Relaxed structures: Al0.3125Ga0.6875Sb/InAs0.875Sb0.125 on GaSb(001)

Each layer is strained to the substrate's lattice, and an alloy is one quasirandom cell.

A superlattice of the two layers (Al9As21Ga15In24Sb27), relaxed in r2SCAN:
96
Lattice="8.6394 0 0 0 8.6394 0 0 0 36.9553" pbc="T T T"
Al 0.006 4.337 0.749
Ga 4.313 4.323 0.773
Al 0.029 8.625 0.794
Al 4.289 8.637 0.771
Sb 2.16 4.325 2.312
Sb 6.48 4.33 2.289
Sb 6.473 8.629 2.289
Sb 2.166 8.636 2.354
Al 6.476 2.157 3.827
Ga 6.472 6.481 3.829
Ga 2.164 2.17 3.855
Ga 2.168 6.47 3.861
Sb 0.002 2.164 5.376
Sb 4.319 2.163 5.382
Sb 4.329 6.476 5.378
Sb 8.631 6.476 5.366
Ga 4.321 4.322 6.908
Ga 8.637 4.324 6.9
Ga 4.32 8.636 6.904
Ga 8.638 8.635 6.9
Sb 6.478 0 8.436
Sb 2.157 4.327 8.425
Sb 6.481 4.318 8.43
Sb 2.161 8.629 8.431
Al 2.159 2.162 9.968
Ga 6.476 2.166 9.961
Ga 2.162 6.474 9.961
Ga 6.476 6.472 9.959
Sb 4.33 2.171 11.506
Sb 8.626 2.164 11.503
Sb 4.321 6.466 11.496
Sb 8.638 6.474 11.487
Al 8.636 4.325 13.05
Al 4.338 8.635 13.035
Al 8.622 8.632 13.033
Ga 4.32 4.323 13.052
Sb 2.16 0.002 14.545
Sb 2.167 4.318 14.596
Sb 6.471 4.325 14.598
Sb 6.48 8.629 14.604
Ga 2.164 2.132 16.106
Ga 2.167 6.508 16.097
Ga 6.476 6.473 16.145
Al 6.477 2.16 16.151
Sb 0.028 2.136 17.648
Sb 0.024 6.505 17.634
Sb 4.299 6.506 17.638
Sb 4.293 2.131 17.652
In 0.109 4.326 19.348
In 4.208 4.324 19.343
In 0.005 8.634 19.445
In 4.316 8.632 19.445
Sb 6.475 4.327 20.937
As 2.162 4.327 20.981
As 2.163 8.632 20.974
As 6.478 8.635 20.97
In 2.172 2.154 22.494
In 2.16 6.486 22.519
In 6.466 2.084 22.562
In 6.479 6.559 22.584
As 0.015 2.148 24.016
As 4.303 2.148 24.067
As 0.015 6.492 24.07
As 4.304 6.493 24.076
In 0 4.293 25.547
In 0.01 0.028 25.564
In 4.31 0.003 25.604
In 4.321 4.318 25.586
As 2.141 0.025 27.089
As 6.498 0.023 27.095
As 2.142 4.297 27.092
As 6.499 4.297 27.093
In 2.155 2.147 28.644
In 2.078 6.493 28.556
In 6.571 6.479 28.578
In 6.483 2.161 28.664
As 0.013 2.143 30.181
As 4.306 2.132 30.18
As 0.018 6.504 30.18
Sb 4.311 6.495 30.189
In 0.08 4.321 31.663
In 0.004 0.008 31.751
In 4.322 0.087 31.844
In 4.223 4.218 31.759
As 2.138 0.022 33.322
As 6.506 0.026 33.33
As 2.126 4.301 33.324
Sb 6.499 4.305 33.329
In 2.162 6.484 34.826
In 2.134 2.158 34.871
In 6.476 6.573 34.921
In 6.504 2.078 34.966
As 4.294 2.147 36.426
As 0.027 6.5 36.418
As 4.291 6.495 36.416
As 0.026 2.143 36.48
